Relaxed structures from a DFT study of these cases:
- a 2-atom Cu cluster on bare monoclinic ZrO2(-111)
- a single Cu adatom on bare monoclinic ZrO2(-111)
- a 3-atom Cu cluster on bare monoclinic ZrO2(-111)
- a 4-atom Cu cluster on bare monoclinic ZrO2(-111)
- a 5-atom Cu cluster on bare monoclinic ZrO2(-111)
- a 6-atom Cu cluster on bare monoclinic ZrO2(-111)

They can include metastable forms and reference structures, such as a clean host or a free molecule. Learned potentials proposed many of the starting structures, and made any amorphous part.

A slab (Cu4O72Zr36), relaxed in r2SCAN+rVV10 with the first 36 atoms held:
112
Lattice="11.9703 0 0 -4.9808 11.1149 0 0 0 27.3" pbc="T T F"
O 8.003 3.232 2
O 2.352 6.937 2
O -3.298 10.642 2
O 10.682 0.442 2.446
O 5.032 4.147 2.446
O -0.619 7.852 2.446
O 4.436 0.532 2.537
O -1.214 4.237 2.537
O 5.106 7.942 2.537
O 8.232 0.659 2.926
Zr 9.528 2.347 2.899
O 2.582 4.364 2.926
Zr 3.877 6.052 2.899
O -3.069 8.069 2.926
Zr -1.773 9.757 2.899
O 1.8 2.027 3.142
O 8.12 5.732 3.142
O 2.47 9.437 3.142
Zr 3.832 2.599 3.155
Zr -1.819 6.304 3.155
Zr 4.501 10.009 3.155
Zr 6.307 0.128 3.431
Zr 0.589 0.353 3.428
Zr 0.657 3.833 3.431
Zr 6.909 4.058 3.428
Zr 6.976 7.538 3.431
Zr 1.258 7.762 3.428
O 5.876 2.143 3.948
O 0.226 5.848 3.948
O 6.546 9.553 3.948
O -0.562 2.257 4.149
O 5.758 5.962 4.149
O 0.108 9.667 4.149
O 8.593 3.098 4.498
O 2.943 6.803 4.498
O -2.708 10.508 4.498
O 3.775 2.971 5.148
O -1.872 6.679 5.123
O 4.453 10.379 5.137
O 6.694 0.224 5.512
O 1.048 3.904 5.516
O 7.359 7.631 5.507
O 0.255 0.314 5.736
O 6.559 4.01 5.74
O 0.909 7.718 5.738
Zr 6.207 9.478 6.048
Zr 5.531 2.08 6.055
Zr -0.095 5.771 6.056
O 4.246 0.471 6.169
O -1.395 4.168 6.187
O 4.915 7.888 6.199
Zr -0.278 2.297 6.287
Zr 6.045 6.007 6.293
Zr 0.393 9.704 6.29
Zr 8.617 3.617 6.51
Zr 2.955 7.293 6.52
Zr -2.674 11.021 6.505
O 9.737 1.731 6.595
O 4.106 5.433 6.617
O -1.545 9.138 6.643
Zr 8.454 0.148 6.742
Zr -2.855 7.532 6.738
Zr 2.802 3.861 6.788
O 2.464 9.306 7.045
O 1.784 1.896 7.102
O 8.092 5.601 7.059
O 7.295 1.988 7.301
O 1.662 5.681 7.272
O -3.997 9.403 7.29
O -1.175 6.576 7.618
O 4.557 2.926 7.697
O 5.249 10.372 7.663
O -0.258 2.783 8.324
O 6.111 6.579 8.301
O 0.489 10.353 8.296
O 8.922 3.647 8.647
O -2.364 11.066 8.65
O 3.274 7.378 8.676
O 8.131 0.061 8.849
O 2.458 3.79 8.894
O -3.169 7.48 8.857
O 0.799 7.643 9.165
Zr 1.486 1.833 9.314
Zr 2.176 9.23 9.263
Zr 7.685 2.065 9.382
Zr 7.755 5.563 9.371
Zr -3.6 9.488 9.367
Zr 2.035 5.828 9.492
O 6.557 3.869 9.622
Zr -1.136 7.026 9.589
Zr 5.212 10.744 9.642
O 0.262 0.212 9.674
Zr 4.523 3.327 9.687
O 0.072 5.262 9.755
Zr -1.226 3.598 9.869
Zr 5.151 7.278 9.913
O 6.469 8.99 9.908
Zr -0.496 10.95 9.895
O 5.809 1.512 10.015
O 4.08 5.366 10.117
O 3.318 1.716 10.332
O 9.571 1.693 10.273
O -2.342 5.446 10.341
O -1.723 9.097 10.253
O 4.024 9.209 10.318
O 0.378 2.737 10.847
O 6.689 6.388 10.807
O 0.987 9.871 10.832
Cu 1.339 8.09 11.602
Cu 1.596 3.7 11.872
Cu 2.104 6.026 12.224
Cu 3.455 4.273 12.996

A slab (Cu4O72Zr36), relaxed in r2SCAN+rVV10 with the first 36 atoms held:
112
Lattice="11.9703 0 0 -4.9808 11.1149 0 0 0 27.3" pbc="T T F"
O 8.003 3.232 2
O 2.352 6.937 2
O -3.298 10.642 2
O 10.682 0.442 2.446
O 5.032 4.147 2.446
O -0.619 7.852 2.446
O 4.436 0.532 2.537
O -1.214 4.237 2.537
O 5.106 7.942 2.537
O 8.232 0.659 2.926
Zr 9.528 2.347 2.899
O 2.582 4.364 2.926
Zr 3.877 6.052 2.899
O -3.069 8.069 2.926
Zr -1.773 9.757 2.899
O 1.8 2.027 3.142
O 8.12 5.732 3.142
O 2.47 9.437 3.142
Zr 3.832 2.599 3.155
Zr -1.819 6.304 3.155
Zr 4.501 10.009 3.155
Zr 6.307 0.128 3.431
Zr 0.589 0.353 3.428
Zr 0.657 3.833 3.431
Zr 6.909 4.058 3.428
Zr 6.976 7.538 3.431
Zr 1.258 7.762 3.428
O 5.876 2.143 3.948
O 0.226 5.848 3.948
O 6.546 9.553 3.948
O -0.562 2.257 4.149
O 5.758 5.962 4.149
O 0.108 9.667 4.149
O 8.593 3.098 4.498
O 2.943 6.803 4.498
O -2.708 10.508 4.498
O 3.778 2.962 5.139
O -1.879 6.667 5.146
O 4.449 10.37 5.132
O 6.691 0.216 5.509
O 1.041 3.928 5.51
O 7.371 7.619 5.521
O 0.237 0.303 5.739
O 6.566 4.014 5.737
O 0.91 7.711 5.743
Zr 5.534 2.066 6.051
Zr -0.12 5.781 6.053
Zr 6.226 9.477 6.054
O 4.249 0.475 6.202
O -1.408 4.174 6.181
O 4.928 7.875 6.199
Zr -0.282 2.293 6.279
Zr 6.04 6.001 6.288
Zr 0.394 9.706 6.302
Zr 8.619 3.601 6.504
Zr 2.968 7.315 6.513
Zr -2.688 11.01 6.523
O 9.741 1.721 6.618
O 4.09 5.429 6.598
O -1.556 9.137 6.604
Zr 8.444 0.119 6.745
Zr 2.8 3.842 6.749
Zr -2.843 7.559 6.792
O 1.775 1.901 7.05
O 8.092 5.593 7.095
O 2.457 9.298 7.059
O 7.288 1.978 7.294
O 1.647 5.689 7.303
O -3.992 9.4 7.301
O 5.191 10.317 7.643
O 4.569 2.955 7.675
O -1.094 6.626 7.683
O -0.234 2.862 8.293
O 6.051 6.474 8.337
O 0.453 10.226 8.308
O 8.883 3.63 8.639
O 3.281 7.343 8.651
O -2.369 11.105 8.666
O 8.117 0.06 8.857
O 2.481 3.762 8.854
O -3.211 7.46 8.887
Zr 1.434 1.843 9.309
Zr 7.796 5.514 9.307
O 0.162 0.201 9.427
Zr 7.672 2.066 9.37
Zr 2.041 5.77 9.384
Zr 2.091 9.25 9.368
Zr -3.593 9.527 9.462
Zr 5.172 10.718 9.614
Zr 4.515 3.335 9.658
O 6.548 3.905 9.7
Zr -1.12 6.969 9.688
O 0.925 7.554 9.665
O 5.738 1.569 9.881
Zr -1.178 3.517 9.914
Zr 5.113 7.296 9.89
O 6.421 8.968 9.855
Zr -0.507 10.972 9.948
O 0.145 5.211 9.956
O -1.517 8.996 9.994
O 9.549 1.671 10.261
O -2.35 5.363 10.328
O 3.931 5.392 10.283
O 3.983 9.145 10.346
O 3.276 1.843 10.463
O 0.339 2.587 10.8
O 1.042 10.091 10.814
O 6.728 6.449 10.863
Cu 2.317 0.425 11.674
Cu 8.091 7.312 11.813
Cu -2.441 9.275 11.945
Cu -1.914 7.256 12.936

A slab (Cu4O72Zr36), relaxed in r2SCAN+rVV10 with the first 36 atoms held:
112
Lattice="11.9703 0 0 -4.9808 11.1149 0 0 0 27.3" pbc="T T F"
O 8.003 3.232 2
O 2.352 6.937 2
O -3.298 10.642 2
O 10.682 0.442 2.446
O 5.032 4.147 2.446
O -0.619 7.852 2.446
O 4.436 0.532 2.537
O -1.214 4.237 2.537
O 5.106 7.942 2.537
O 8.232 0.659 2.926
Zr 9.528 2.347 2.899
O 2.582 4.364 2.926
Zr 3.877 6.052 2.899
O -3.069 8.069 2.926
Zr -1.773 9.757 2.899
O 1.8 2.027 3.142
O 8.12 5.732 3.142
O 2.47 9.437 3.142
Zr 3.832 2.599 3.155
Zr -1.819 6.304 3.155
Zr 4.501 10.009 3.155
Zr 6.307 0.128 3.431
Zr 0.589 0.353 3.428
Zr 0.657 3.833 3.431
Zr 6.909 4.058 3.428
Zr 6.976 7.538 3.431
Zr 1.258 7.762 3.428
O 5.876 2.143 3.948
O 0.226 5.848 3.948
O 6.546 9.553 3.948
O -0.562 2.257 4.149
O 5.758 5.962 4.149
O 0.108 9.667 4.149
O 8.593 3.098 4.498
O 2.943 6.803 4.498
O -2.708 10.508 4.498
O 3.78 2.981 5.141
O -1.877 6.685 5.124
O 4.452 10.374 5.137
O 6.698 0.215 5.511
O 1.046 3.905 5.512
O 7.361 7.63 5.508
O 0.254 0.313 5.739
O 6.563 4.013 5.737
O 0.915 7.721 5.734
Zr 5.536 2.073 6.047
Zr 6.211 9.473 6.05
Zr -0.108 5.782 6.069
O 4.242 0.479 6.152
O -1.399 4.17 6.187
O 4.914 7.887 6.205
Zr -0.277 2.3 6.283
Zr 6.053 6.009 6.29
Zr 0.392 9.7 6.291
Zr 8.618 3.618 6.505
Zr 2.957 7.289 6.529
Zr -2.677 11.026 6.497
O 9.737 1.727 6.598
O 4.116 5.432 6.63
O -1.549 9.153 6.641
Zr 8.455 0.142 6.742
Zr 2.8 3.863 6.772
Zr -2.837 7.531 6.759
O 1.788 1.909 7.095
O 8.097 5.602 7.072
O 2.472 9.297 7.067
O 7.295 1.989 7.296
O 1.666 5.677 7.263
O -3.999 9.398 7.299
O -1.169 6.601 7.626
O 4.56 2.917 7.684
O 5.244 10.362 7.67
O -0.261 2.764 8.317
O 6.118 6.588 8.302
O 0.481 10.373 8.276
O 8.926 3.637 8.643
O -2.381 11.088 8.637
O 3.283 7.336 8.712
O 8.121 0.06 8.848
O 2.495 3.819 8.889
O -3.155 7.489 8.894
O 0.811 7.65 9.095
Zr 1.464 1.841 9.313
Zr 2.151 9.231 9.273
Zr 7.683 2.066 9.369
Zr 7.772 5.573 9.38
Zr -3.604 9.502 9.368
Zr 1.978 5.815 9.475
O 0.245 0.212 9.638
O 6.564 3.883 9.609
O 0.046 5.223 9.631
Zr 5.192 10.749 9.644
Zr 4.546 3.305 9.661
Zr -1.126 7.032 9.673
Zr -1.248 3.581 9.862
Zr 5.187 7.316 9.905
O 6.463 9.007 9.937
Zr -0.53 10.994 9.861
O 5.792 1.543 9.989
O 3.311 1.738 10.329
O 9.552 1.679 10.266
O 4.143 5.384 10.264
O -1.734 9.161 10.259
O 3.999 9.202 10.325
O -2.334 5.432 10.363
O 0.309 2.66 10.843
O 6.716 6.412 10.806
O 0.972 9.97 10.805
Cu 0.632 8.254 11.597
Cu 1.329 3.793 11.915
Cu 3.16 5.102 11.886
Cu 1.075 6.117 12.149

A slab (Cu4O72Zr36), relaxed in r2SCAN+rVV10 with the first 36 atoms held:
112
Lattice="11.9703 0 0 -4.9808 11.1149 0 0 0 27.3" pbc="T T F"
O 8.003 3.232 2
O 2.352 6.937 2
O -3.298 10.642 2
O 10.682 0.442 2.446
O 5.032 4.147 2.446
O -0.619 7.852 2.446
O 4.436 0.532 2.537
O -1.214 4.237 2.537
O 5.106 7.942 2.537
O 8.232 0.659 2.926
Zr 9.528 2.347 2.899
O 2.582 4.364 2.926
Zr 3.877 6.052 2.899
O -3.069 8.069 2.926
Zr -1.773 9.757 2.899
O 1.8 2.027 3.142
O 8.12 5.732 3.142
O 2.47 9.437 3.142
Zr 3.832 2.599 3.155
Zr -1.819 6.304 3.155
Zr 4.501 10.009 3.155
Zr 6.307 0.128 3.431
Zr 0.589 0.353 3.428
Zr 0.657 3.833 3.431
Zr 6.909 4.058 3.428
Zr 6.976 7.538 3.431
Zr 1.258 7.762 3.428
O 5.876 2.143 3.948
O 0.226 5.848 3.948
O 6.546 9.553 3.948
O -0.562 2.257 4.149
O 5.758 5.962 4.149
O 0.108 9.667 4.149
O 8.593 3.098 4.498
O 2.943 6.803 4.498
O -2.708 10.508 4.498
O 3.78 2.98 5.142
O -1.876 6.685 5.123
O 4.453 10.373 5.138
O 6.698 0.216 5.51
O 1.046 3.905 5.513
O 7.361 7.63 5.507
O 0.254 0.314 5.738
O 6.562 4.012 5.737
O 0.914 7.72 5.734
Zr 5.535 2.074 6.047
Zr 6.21 9.473 6.049
Zr -0.107 5.781 6.069
O 4.242 0.479 6.152
O -1.399 4.17 6.187
O 4.915 7.886 6.207
Zr -0.277 2.299 6.283
Zr 6.053 6.008 6.29
Zr 0.392 9.699 6.29
Zr 8.617 3.618 6.505
Zr 2.956 7.287 6.529
Zr -2.677 11.027 6.497
O 9.736 1.727 6.596
O 4.115 5.432 6.628
O -1.548 9.152 6.641
Zr 8.455 0.143 6.742
Zr 2.8 3.864 6.775
Zr -2.839 7.532 6.756
O 1.788 1.909 7.096
O 8.096 5.601 7.07
O 2.473 9.296 7.065
O 7.296 1.988 7.296
O 1.665 5.678 7.264
O -3.999 9.399 7.297
O -1.172 6.6 7.624
O 4.56 2.917 7.686
O 5.245 10.364 7.669
O -0.261 2.764 8.317
O 6.118 6.585 8.303
O 0.483 10.374 8.274
O 8.926 3.638 8.643
O -2.379 11.086 8.637
O 3.281 7.336 8.715
O 8.122 0.06 8.847
O 2.494 3.82 8.892
O -3.158 7.488 8.889
O 0.807 7.652 9.091
Zr 1.465 1.841 9.314
Zr 2.154 9.231 9.272
Zr 7.684 2.065 9.37
Zr 7.772 5.572 9.379
Zr -3.605 9.502 9.366
Zr 1.974 5.818 9.483
O 0.248 0.211 9.641
O 6.565 3.881 9.613
O 0.045 5.225 9.63
Zr 5.194 10.748 9.643
Zr 4.547 3.303 9.662
Zr -1.129 7.035 9.663
Zr -1.247 3.582 9.861
Zr 5.187 7.314 9.905
O 6.463 9.007 9.931
Zr -0.528 10.99 9.86
O 5.794 1.54 9.989
O 3.312 1.735 10.327
O 9.553 1.679 10.266
O 4.152 5.382 10.261
O -1.731 9.153 10.254
O 4.001 9.202 10.324
O -2.333 5.434 10.362
O 0.31 2.662 10.842
O 6.719 6.414 10.807
O 0.975 9.965 10.803
Cu 0.682 8.236 11.587
Cu 1.347 3.778 11.918
Cu 3.182 5.079 11.883
Cu 1.107 6.1 12.16

A slab (Cu4O72Zr36), relaxed in r2SCAN+rVV10 with the first 36 atoms held:
112
Lattice="11.9703 0 0 -4.9808 11.1149 0 0 0 27.3" pbc="T T F"
O 8.003 3.232 2
O 2.352 6.937 2
O -3.298 10.642 2
O 10.682 0.442 2.446
O 5.032 4.147 2.446
O -0.619 7.852 2.446
O 4.436 0.532 2.537
O -1.214 4.237 2.537
O 5.106 7.942 2.537
O 8.232 0.659 2.926
Zr 9.528 2.347 2.899
O 2.582 4.364 2.926
Zr 3.877 6.052 2.899
O -3.069 8.069 2.926
Zr -1.773 9.757 2.899
O 1.8 2.027 3.142
O 8.12 5.732 3.142
O 2.47 9.437 3.142
Zr 3.832 2.599 3.155
Zr -1.819 6.304 3.155
Zr 4.501 10.009 3.155
Zr 6.307 0.128 3.431
Zr 0.589 0.353 3.428
Zr 0.657 3.833 3.431
Zr 6.909 4.058 3.428
Zr 6.976 7.538 3.431
Zr 1.258 7.762 3.428
O 5.876 2.143 3.948
O 0.226 5.848 3.948
O 6.546 9.553 3.948
O -0.562 2.257 4.149
O 5.758 5.962 4.149
O 0.108 9.667 4.149
O 8.593 3.098 4.498
O 2.943 6.803 4.498
O -2.708 10.508 4.498
O 3.766 2.952 5.126
O -1.878 6.646 5.142
O 4.442 10.37 5.142
O 6.691 0.191 5.513
O 1.037 3.925 5.507
O 7.364 7.617 5.515
O 0.243 0.303 5.738
O 6.562 4.016 5.73
O 0.92 7.716 5.734
Zr 6.205 9.485 6.05
Zr 5.556 2.067 6.059
Zr -0.113 5.768 6.051
O -1.399 4.176 6.233
O 4.923 7.883 6.203
O 4.265 0.467 6.254
Zr -0.27 2.295 6.296
Zr 6.038 5.994 6.288
Zr 0.394 9.694 6.295
Zr 8.609 3.572 6.525
Zr 2.969 7.315 6.506
Zr -2.686 11.016 6.511
O 9.759 1.719 6.606
O 4.085 5.449 6.598
O -1.578 9.129 6.561
Zr 2.797 3.839 6.743
Zr 8.445 0.149 6.774
Zr -2.847 7.544 6.751
O 1.784 1.891 7.068
O 8.102 5.575 7.085
O 2.455 9.302 7.098
O 7.316 1.98 7.255
O 1.648 5.693 7.303
O -4.007 9.387 7.299
O 4.538 3 7.603
O -1.061 6.681 7.667
O 5.236 10.348 7.674
O -0.229 2.817 8.319
O 6.083 6.515 8.329
O 0.365 10.028 8.344
O -2.391 11.033 8.65
O 8.892 3.631 8.706
O 3.264 7.354 8.66
O -3.19 7.444 8.848
O 8.104 0.047 8.87
O 2.478 3.753 8.861
Zr 7.803 5.487 9.296
Zr 1.429 1.837 9.38
Zr 2.041 5.768 9.388
Zr 2.133 9.226 9.353
Zr -3.624 9.448 9.381
O 5.647 1.467 9.479
Zr 7.682 2.047 9.519
O 6.493 3.867 9.547
Zr 4.505 3.266 9.595
Zr -1.117 7.016 9.649
O 0.241 0.143 9.651
Zr 5.195 10.708 9.655
O 0.932 7.586 9.764
Zr -1.178 3.536 9.929
O 0.123 5.245 9.877
Zr 5.117 7.235 9.908
O 6.451 8.901 9.936
Zr -0.572 10.969 9.854
O 9.718 1.609 10.157
O 3.91 5.392 10.275
O -2.318 5.481 10.323
O -1.753 9.058 10.28
O 3.311 1.725 10.369
O 3.985 9.13 10.36
O 0.374 2.671 10.815
O 6.662 6.276 10.867
O 1.055 10.182 10.857
Cu 6.798 0.632 11.647
Cu 7.357 5.094 12.139
Cu 7.603 2.672 12.281
Cu 8.808 4.175 13.584

A slab (Cu4O72Zr36), relaxed in PBEsol with the first 36 atoms held:
112
Lattice="11.9703 0 0 -4.9808 11.1149 0 0 0 27.3" pbc="T T F"
O 8.003 3.232 2
O 2.352 6.937 2
O -3.298 10.642 2
O 10.682 0.442 2.446
O 5.032 4.147 2.446
O -0.619 7.852 2.446
O 4.436 0.532 2.537
O -1.214 4.237 2.537
O 5.106 7.942 2.537
O 8.232 0.659 2.926
Zr 9.528 2.347 2.899
O 2.582 4.364 2.926
Zr 3.877 6.052 2.899
O -3.069 8.069 2.926
Zr -1.773 9.757 2.899
O 1.8 2.027 3.142
O 8.12 5.732 3.142
O 2.47 9.437 3.142
Zr 3.832 2.599 3.155
Zr -1.819 6.304 3.155
Zr 4.501 10.009 3.155
Zr 6.307 0.128 3.431
Zr 0.589 0.353 3.428
Zr 0.657 3.833 3.431
Zr 6.909 4.058 3.428
Zr 6.976 7.538 3.431
Zr 1.258 7.762 3.428
O 5.876 2.143 3.948
O 0.226 5.848 3.948
O 6.546 9.553 3.948
O -0.562 2.257 4.149
O 5.758 5.962 4.149
O 0.108 9.667 4.149
O 8.593 3.098 4.498
O 2.943 6.803 4.498
O -2.708 10.508 4.498
O 3.776 2.97 5.135
O -1.88 6.675 5.119
O 4.449 10.366 5.131
O 6.691 0.213 5.504
O 1.041 3.903 5.505
O 7.356 7.627 5.501
O 0.254 0.31 5.728
O 6.564 4.011 5.726
O 0.915 7.717 5.722
Zr 5.53 2.066 6.033
Zr 6.204 9.465 6.035
Zr -0.113 5.774 6.054
O 4.239 0.475 6.155
O -1.402 4.166 6.184
O 4.911 7.883 6.202
Zr -0.276 2.298 6.272
Zr 6.053 6.007 6.276
Zr 0.392 9.697 6.278
Zr 8.611 3.613 6.497
Zr 2.949 7.283 6.522
Zr -2.684 11.022 6.49
O 9.736 1.726 6.585
O 4.112 5.431 6.61
O -1.553 9.152 6.623
Zr 8.454 0.144 6.734
Zr -2.838 7.534 6.75
Zr 2.8 3.866 6.765
O 1.782 1.906 7.086
O 8.092 5.599 7.061
O 2.466 9.293 7.054
O 1.664 5.672 7.248
O 7.296 1.985 7.278
O -3.999 9.394 7.282
O -1.169 6.608 7.607
O 5.24 10.366 7.646
O 4.559 2.926 7.661
O -0.261 2.769 8.299
O 6.113 6.581 8.284
O 0.474 10.357 8.261
O 8.915 3.633 8.629
O -2.39 11.083 8.625
O 3.275 7.327 8.698
O 8.111 0.052 8.827
O 2.493 3.815 8.869
O -3.161 7.483 8.871
O 0.808 7.637 9.073
Zr 1.458 1.833 9.293
Zr 7.68 2.06 9.345
Zr 2.144 9.218 9.251
Zr -3.608 9.499 9.344
Zr 7.765 5.563 9.354
Zr 1.972 5.81 9.457
O 0.239 0.204 9.61
Zr 4.542 3.295 9.634
O 6.561 3.872 9.6
O 0.038 5.218 9.608
Zr -1.135 7.026 9.643
Zr 5.185 10.742 9.614
Zr -1.255 3.576 9.835
Zr -0.534 10.985 9.836
Zr 5.188 7.311 9.88
O 6.46 9.005 9.918
O 5.787 1.535 9.957
O 9.546 1.668 10.229
O 4.151 5.375 10.242
O -1.739 9.151 10.226
O 3.312 1.732 10.293
O -2.338 5.429 10.327
O 3.999 9.194 10.286
O 0.283 2.633 10.819
O 6.713 6.406 10.778
O 0.966 9.97 10.783
Cu 0.641 8.251 11.542
Cu 1.298 3.787 11.849
Cu 3.144 5.077 11.831
Cu 1.067 6.112 12.102

A slab (Cu4O72Zr36), relaxed in rev-vdW-DF2 with the first 36 atoms held:
112
Lattice="11.9703 0 0 -4.9808 11.1149 0 0 0 27.3" pbc="T T F"
O 8.003 3.232 2
O 2.352 6.937 2
O -3.298 10.642 2
O 10.682 0.442 2.446
O 5.032 4.147 2.446
O -0.619 7.852 2.446
O 4.436 0.532 2.537
O -1.214 4.237 2.537
O 5.106 7.942 2.537
O 8.232 0.659 2.926
Zr 9.528 2.347 2.899
O 2.582 4.364 2.926
Zr 3.877 6.052 2.899
O -3.069 8.069 2.926
Zr -1.773 9.757 2.899
O 1.8 2.027 3.142
O 8.12 5.732 3.142
O 2.47 9.437 3.142
Zr 3.832 2.599 3.155
Zr -1.819 6.304 3.155
Zr 4.501 10.009 3.155
Zr 6.307 0.128 3.431
Zr 0.589 0.353 3.428
Zr 0.657 3.833 3.431
Zr 6.909 4.058 3.428
Zr 6.976 7.538 3.431
Zr 1.258 7.762 3.428
O 5.876 2.143 3.948
O 0.226 5.848 3.948
O 6.546 9.553 3.948
O -0.562 2.257 4.149
O 5.758 5.962 4.149
O 0.108 9.667 4.149
O 8.593 3.098 4.498
O 2.943 6.803 4.498
O -2.708 10.508 4.498
O -1.881 6.684 5.134
O 4.447 10.371 5.147
O 3.775 2.98 5.151
O 6.699 0.216 5.519
O 1.048 3.908 5.52
O 7.364 7.63 5.516
O 6.56 4.01 5.749
O 0.911 7.717 5.748
O 0.249 0.309 5.751
Zr 5.531 2.072 6.055
Zr -0.111 5.779 6.079
Zr 6.207 9.47 6.058
O 4.237 0.476 6.165
O -1.405 4.167 6.194
O 4.908 7.883 6.217
Zr -0.275 2.302 6.296
Zr 6.055 6.011 6.302
Zr 0.393 9.702 6.303
Zr 8.61 3.609 6.519
Zr 2.949 7.281 6.546
Zr -2.685 11.018 6.511
O 9.736 1.722 6.613
O 4.114 5.428 6.644
O -1.55 9.147 6.652
Zr 8.453 0.135 6.765
Zr 2.798 3.859 6.796
Zr -2.837 7.525 6.78
O 1.784 1.906 7.112
O 8.094 5.597 7.088
O 2.466 9.292 7.088
O 7.289 1.981 7.319
O 1.657 5.671 7.294
O -4.006 9.389 7.321
O 4.557 2.909 7.707
O -1.166 6.591 7.653
O 5.242 10.35 7.695
O -0.265 2.771 8.338
O 6.114 6.589 8.327
O 0.468 10.361 8.302
O 8.928 3.634 8.665
O 3.281 7.332 8.738
O -2.383 11.083 8.657
O 8.114 0.052 8.876
O 2.489 3.812 8.923
O -3.157 7.481 8.921
O 0.806 7.638 9.144
Zr 1.458 1.835 9.34
Zr 2.141 9.222 9.308
Zr 7.679 2.061 9.399
Zr 7.769 5.567 9.409
Zr -3.61 9.498 9.397
Zr 1.98 5.807 9.522
O 6.558 3.878 9.637
O 0.235 0.206 9.657
Zr 4.54 3.296 9.691
O 0.047 5.218 9.689
Zr -1.133 7.026 9.708
Zr 5.182 10.739 9.677
Zr -1.253 3.572 9.9
Zr 5.182 7.306 9.942
Zr -0.538 10.986 9.898
O 5.79 1.537 10.027
O 6.46 9.001 9.986
O 9.542 1.671 10.308
O 4.139 5.377 10.299
O -1.745 9.156 10.301
O 3.304 1.727 10.367
O -2.34 5.424 10.408
O 3.99 9.19 10.371
O 6.714 6.397 10.848
O 0.971 9.971 10.845
O 0.3 2.64 10.878
Cu 0.643 8.258 11.69
Cu 1.326 3.739 12.01
Cu 3.182 5.056 11.963
Cu 1.076 6.098 12.229

A slab (Cu4O72Zr36), relaxed in PBEsol with the first 36 atoms held:
112
Lattice="11.9703 0 0 -4.9808 11.1149 0 0 0 27.3" pbc="T T F"
O 8.003 3.232 2
O 2.352 6.937 2
O -3.298 10.642 2
O 10.682 0.442 2.446
O 5.032 4.147 2.446
O -0.619 7.852 2.446
O 4.436 0.532 2.537
O -1.214 4.237 2.537
O 5.106 7.942 2.537
O 8.232 0.659 2.926
Zr 9.528 2.347 2.899
O 2.582 4.364 2.926
Zr 3.877 6.052 2.899
O -3.069 8.069 2.926
Zr -1.773 9.757 2.899
O 1.8 2.027 3.142
O 8.12 5.732 3.142
O 2.47 9.437 3.142
Zr 3.832 2.599 3.155
Zr -1.819 6.304 3.155
Zr 4.501 10.009 3.155
Zr 6.307 0.128 3.431
Zr 0.589 0.353 3.428
Zr 0.657 3.833 3.431
Zr 6.909 4.058 3.428
Zr 6.976 7.538 3.431
Zr 1.258 7.762 3.428
O 5.876 2.143 3.948
O 0.226 5.848 3.948
O 6.546 9.553 3.948
O -0.562 2.257 4.149
O 5.758 5.962 4.149
O 0.108 9.667 4.149
O 8.593 3.098 4.498
O 2.943 6.803 4.498
O -2.708 10.508 4.498
O 3.765 2.949 5.121
O -1.879 6.644 5.135
O 4.44 10.364 5.135
O 6.687 0.192 5.505
O 1.033 3.924 5.5
O 7.359 7.617 5.508
O 0.244 0.302 5.727
O 6.561 4.014 5.72
O 0.921 7.715 5.724
Zr 5.551 2.06 6.042
Zr -0.119 5.761 6.036
Zr 6.2 9.479 6.035
O 4.26 0.465 6.237
O -1.402 4.174 6.22
O 4.921 7.88 6.199
Zr -0.269 2.296 6.283
Zr 6.041 5.994 6.276
Zr 0.396 9.696 6.282
Zr 8.602 3.571 6.516
Zr 2.964 7.313 6.498
Zr -2.691 11.015 6.502
O 9.757 1.721 6.593
O 4.086 5.447 6.591
O -1.575 9.13 6.56
Zr 2.796 3.842 6.734
Zr -2.846 7.549 6.742
Zr 8.446 0.154 6.765
O 1.777 1.891 7.056
O 8.095 5.575 7.069
O 2.449 9.301 7.087
O 7.313 1.978 7.241
O 1.649 5.692 7.284
O -4.005 9.387 7.281
O 4.534 2.993 7.586
O -1.068 6.68 7.644
O 5.234 10.354 7.652
O -0.23 2.823 8.3
O 6.085 6.519 8.311
O 0.372 10.06 8.322
O 3.26 7.356 8.646
O -2.398 11.036 8.637
O 8.887 3.634 8.687
O 8.104 0.048 8.849
O 2.473 3.754 8.84
O -3.195 7.443 8.828
Zr 7.799 5.483 9.275
Zr 2.131 9.226 9.326
Zr 1.422 1.833 9.355
Zr 2.04 5.771 9.36
Zr -3.623 9.45 9.357
O 5.65 1.475 9.485
Zr 7.686 2.052 9.495
O 6.49 3.865 9.521
O 0.237 0.14 9.63
Zr 4.497 3.266 9.568
Zr -1.122 7.014 9.618
Zr 5.191 10.704 9.626
O 0.923 7.589 9.713
Zr -0.572 10.973 9.832
Zr -1.177 3.538 9.904
O 0.125 5.251 9.87
Zr 5.118 7.233 9.881
O 6.45 8.901 9.915
O 9.715 1.609 10.125
O 3.906 5.391 10.238
O -1.753 9.055 10.241
O 3.308 1.729 10.332
O -2.316 5.477 10.286
O 3.987 9.13 10.32
O 0.362 2.664 10.789
O 6.646 6.264 10.846
O 1.042 10.165 10.833
Cu 6.79 0.616 11.596
Cu 7.35 5.054 12.074
Cu 7.63 2.636 12.244
Cu 8.787 4.164 13.557
